Relaxed structures: Pnma SrHfO3(010) on Cmcm Sr3Sn2O7(100)

1 cell of SrHfO3(010) on 1 of Sr3Sn2O7(100), with [001] along [001]; the film is strained by +0.2% and −0.9% in the plane and +0.3% along its normal. The learned potential PET-MAD placed the film on the substrate, for up to three pairs of terminations. DFT then relaxed up to 6 Å on each side of the interface, with the rest of the substrate held and the rest of the film rigid, and the same atoms of each slab alone.

The interface (10 Hf, 58 O, 8 Sn and 22 Sr atoms), relaxed in r2SCAN+rVV10:
98
Lattice="5.7091 0 0 0 5.7909 0 0 0 51.84" pbc="T T F"
O 1.438 1.78 6.549
O 4.27 4.007 6.549
Sr 4.271 1.554 6.769
Sr 1.43 4.234 6.77
O 5.701 0.005 8.293
O 2.845 5.782 8.306
Sn 1.426 1.437 8.547
Sn 4.282 4.35 8.548
O 0.005 2.9 8.857
O 2.86 2.887 8.865
O 1.421 1.052 10.567
Sr 4.281 1.466 10.577
Sr 1.431 4.325 10.576
O 4.282 4.738 10.566
O 0 2.896 12.287
O 2.854 2.896 12.287
Sn 1.427 1.442 12.583
Sn 4.282 4.349 12.583
O 0 0 12.825
O 2.854 0 12.825
Sr 4.282 1.51 14.398
Sr 1.427 4.281 14.398
O 1.427 1.758 14.609
O 4.282 4.033 14.609
O 4.282 1.137 16.781
O 1.427 4.654 16.781
Sr 1.427 1.386 16.992
Sr 4.282 4.405 16.992
O 0 2.896 18.566
O 2.854 2.896 18.566
Sn 4.282 1.453 18.808
Sn 1.427 4.338 18.808
O 0 0 19.103
O 2.854 0 19.103
Sr 1.363 1.449 20.828
O 4.392 1.809 20.823
O 1.409 3.978 20.824
Sr 4.245 4.361 20.85
O 2.686 0.194 22.545
O 5.535 5.593 22.717
Sn 4.293 1.464 22.835
Sn 1.461 4.333 22.834
O 3.106 3.122 22.976
O 0.224 2.695 23.128
Sr 4.322 4.388 24.811
O 4.117 1.196 24.851
Sr 1.512 1.427 24.866
O 1.638 4.571 24.85
O 5.498 3.143 26.631
O 0.327 0.281 26.811
Hf 4.351 1.419 26.902
Hf 1.451 4.333 26.898
O 2.659 2.654 26.996
O 3.136 5.551 27.178
Sr 1.501 1.295 28.928
O 4.648 1.592 28.945
Sr 4.314 4.186 28.939
O 1.132 4.352 28.943
O 2.671 2.667 30.734
O 3.118 5.57 30.699
Hf 4.318 1.452 30.992
Hf 1.478 4.337 30.99
O 0.259 0.213 31.237
O 5.535 3.109 31.286
O 3.943 1.354 33.031
Sr 1.434 1.611 33.031
O 1.85 4.252 33.031
Sr 4.359 4.505 33.031
O 0.24 0.206 34.786
O 5.554 3.1 34.786
Hf 4.324 1.456 35.075
Hf 1.47 4.352 35.074
O 2.698 2.706 35.361
O 3.096 5.6 35.363
Sr 1.503 1.303 37.119
O 4.704 1.558 37.118
Sr 4.289 4.197 37.118
O 1.089 4.453 37.118
O 2.7 2.708 38.873
O 3.097 5.6 38.874
Hf 4.324 1.456 39.162
Hf 1.47 4.352 39.161
O 0.241 0.207 39.449
O 5.556 3.099 39.453
O 3.955 1.356 41.198
Sr 1.446 1.624 41.184
O 1.842 4.253 41.197
Sr 4.35 4.519 41.183
O 0.311 0.276 43.004
O 5.482 3.171 43.005
Hf 4.31 1.437 43.286
Hf 1.483 4.333 43.285
O 2.619 2.625 43.51
O 3.175 5.52 43.512
Sr 1.37 1.23 45.151
Sr 4.428 4.128 45.152
O 4.667 1.611 45.287
O 1.126 4.508 45.287

The strained slab of Pnma SrHfO3(010) alone (10 Hf, 30 O and 10 Sr atoms), relaxed in r2SCAN+rVV10:
50
Lattice="5.7091 0 0 0 5.7909 0 0 0 32" pbc="T T F"
O 0.118 0.077 6.717
O 5.669 2.972 6.712
Hf 4.378 1.436 6.998
Hf 1.41 4.33 6.998
O 2.84 2.845 7.192
O 2.946 5.74 7.192
Sr 1.521 1.361 8.821
Sr 4.267 4.257 8.821
O 4.693 1.5 8.937
O 1.093 4.391 8.937
O 2.69 2.697 10.682
O 3.096 5.593 10.679
Hf 4.314 1.463 10.992
Hf 1.472 4.358 10.992
O 0.231 0.195 11.278
O 5.555 3.09 11.28
O 3.939 1.357 13.016
Sr 1.431 1.614 13.017
O 1.846 4.255 13.016
Sr 4.355 4.508 13.016
O 0.236 0.209 14.771
O 5.55 3.103 14.771
Hf 4.32 1.459 15.06
Hf 1.466 4.355 15.059
O 2.694 2.709 15.347
O 3.092 5.603 15.349
Sr 1.499 1.306 17.104
O 4.7 1.561 17.104
Sr 4.285 4.2 17.103
O 1.085 4.456 17.103
O 2.697 2.71 18.858
O 3.094 5.603 18.859
Hf 4.32 1.459 19.147
Hf 1.466 4.355 19.147
O 0.238 0.21 19.435
O 5.553 3.102 19.438
O 3.951 1.359 21.183
Sr 1.442 1.627 21.169
O 1.838 4.256 21.183
Sr 4.346 4.521 21.169
O 0.308 0.279 22.989
O 5.478 3.174 22.99
Hf 4.306 1.44 23.271
Hf 1.479 4.336 23.27
O 2.615 2.628 23.495
O 3.172 5.523 23.497
Sr 1.367 1.233 25.136
Sr 4.424 4.131 25.137
O 4.663 1.614 25.272
O 1.122 4.511 25.272

The interface (10 Hf, 58 O, 8 Sn and 22 Sr atoms), relaxed in r2SCAN+rVV10:
98
Lattice="5.7091 0 0 0 5.7909 0 0 0 53.76" pbc="T T F"
O 1.438 1.78 7.327
O 4.27 4.007 7.327
Sr 4.271 1.554 7.548
Sr 1.43 4.234 7.549
O 5.701 0.005 9.071
O 2.845 5.782 9.085
Sn 1.426 1.437 9.326
Sn 4.282 4.35 9.326
O 0.005 2.9 9.636
O 2.86 2.887 9.644
O 1.421 1.052 11.345
O 4.282 4.738 11.345
Sr 4.281 1.466 11.356
Sr 1.431 4.325 11.354
O 0 2.896 13.066
O 2.854 2.896 13.066
Sn 1.427 1.442 13.362
Sn 4.282 4.349 13.362
O 0 0 13.604
O 2.854 0 13.604
Sr 4.282 1.51 15.177
Sr 1.427 4.281 15.177
O 1.427 1.758 15.388
O 4.282 4.033 15.388
O 4.282 1.137 17.56
O 1.427 4.654 17.56
Sr 1.427 1.386 17.771
Sr 4.282 4.405 17.771
O 0 2.896 19.344
O 2.854 2.896 19.344
Sn 4.282 1.453 19.586
Sn 1.427 4.338 19.586
O 0 0 19.882
O 2.854 0 19.882
Sr 1.452 1.434 21.609
O 4.289 1.824 21.602
O 1.353 3.968 21.601
Sr 4.325 4.353 21.599
O 2.943 5.684 23.305
O 0.087 0.104 23.402
Sn 4.256 1.458 23.62
Sn 1.414 4.332 23.621
O 2.715 2.775 23.79
O 5.584 3.003 23.881
Sr 1.368 1.37 25.437
Sr 4.19 4.424 25.437
O 4.192 1.178 25.642
O 1.529 4.617 25.645
O 1.131 1.64 27.853
O 4.5 4.355 27.854
Sr 4.304 1.391 28.035
Sr 1.315 4.25 28.023
O 3.044 2.706 29.745
O 2.596 5.615 29.672
Hf 1.403 1.493 29.908
Hf 4.224 4.378 29.905
O 5.459 0.249 30.126
O 0.17 3.145 30.194
O 1.749 1.384 31.972
Sr 4.269 1.646 31.976
O 3.873 4.315 31.973
Sr 1.359 4.544 31.984
O 5.47 0.235 33.723
O 0.156 3.132 33.723
Hf 1.385 1.487 34.011
Hf 4.239 4.382 34.012
O 3.012 2.735 34.301
O 2.614 5.632 34.299
Sr 4.205 1.332 36.055
O 1.005 1.588 36.055
Sr 1.419 4.229 36.056
O 4.619 4.484 36.056
O 3.013 2.735 37.811
O 2.616 5.633 37.81
Hf 1.386 1.487 38.099
Hf 4.24 4.382 38.099
O 5.472 0.234 38.39
O 0.157 3.133 38.387
O 1.766 1.387 40.143
Sr 4.275 1.641 40.142
O 3.859 4.28 40.143
Sr 1.35 4.537 40.143
O 5.47 0.235 41.898
O 0.156 3.132 41.898
Hf 1.392 1.496 42.172
Hf 4.23 4.39 42.173
O 3.029 2.718 42.476
O 2.598 5.615 42.472
O 1.024 1.541 44.222
O 4.605 4.444 44.222
Sr 4.187 1.388 44.342
Sr 1.438 4.284 44.343
O 2.897 2.859 45.979
O 2.734 5.756 45.98
Hf 1.327 1.47 46.166
Hf 4.299 4.367 46.166
O 5.548 0.156 46.435
O 0.083 3.054 46.425

The strained slab of Pnma SrHfO3(010) alone (10 Hf, 30 O and 10 Sr atoms), relaxed in r2SCAN+rVV10:
50
Lattice="5.7091 0 0 0 5.7909 0 0 0 32" pbc="T T F"
O 1.051 1.636 6.726
O 4.574 4.531 6.726
Sr 4.341 1.266 6.87
Sr 1.285 4.16 6.871
O 3.095 2.65 8.511
O 2.528 5.544 8.513
Hf 1.399 1.469 8.733
Hf 4.225 4.364 8.732
O 5.397 0.308 9.005
O 0.227 3.203 9.005
O 1.754 1.401 10.809
Sr 4.266 1.657 10.832
O 3.87 4.295 10.809
Sr 1.359 4.553 10.832
O 5.469 0.239 12.563
O 0.156 3.136 12.563
Hf 1.385 1.491 12.852
Hf 4.239 4.385 12.852
O 3.011 2.739 13.141
O 2.613 5.635 13.139
Sr 4.205 1.336 14.896
O 1.004 1.592 14.896
Sr 1.419 4.232 14.896
O 4.619 4.487 14.896
O 3.013 2.739 16.651
O 2.616 5.637 16.65
Hf 1.385 1.491 16.939
Hf 4.239 4.385 16.94
O 5.472 0.238 17.23
O 0.157 3.136 17.227
O 1.766 1.391 18.983
Sr 4.274 1.644 18.982
O 3.859 4.284 18.983
Sr 1.35 4.541 18.983
O 5.469 0.239 20.738
O 0.156 3.136 20.738
Hf 1.391 1.499 21.012
Hf 4.23 4.394 21.013
O 3.028 2.721 21.316
O 2.597 5.618 21.312
O 1.023 1.544 23.062
O 4.605 4.448 23.062
Sr 4.187 1.392 23.182
Sr 1.438 4.288 23.184
O 2.896 2.863 24.819
O 2.733 5.759 24.82
Hf 1.327 1.473 25.006
Hf 4.298 4.37 25.006
O 5.547 0.16 25.276
O 0.082 3.057 25.265
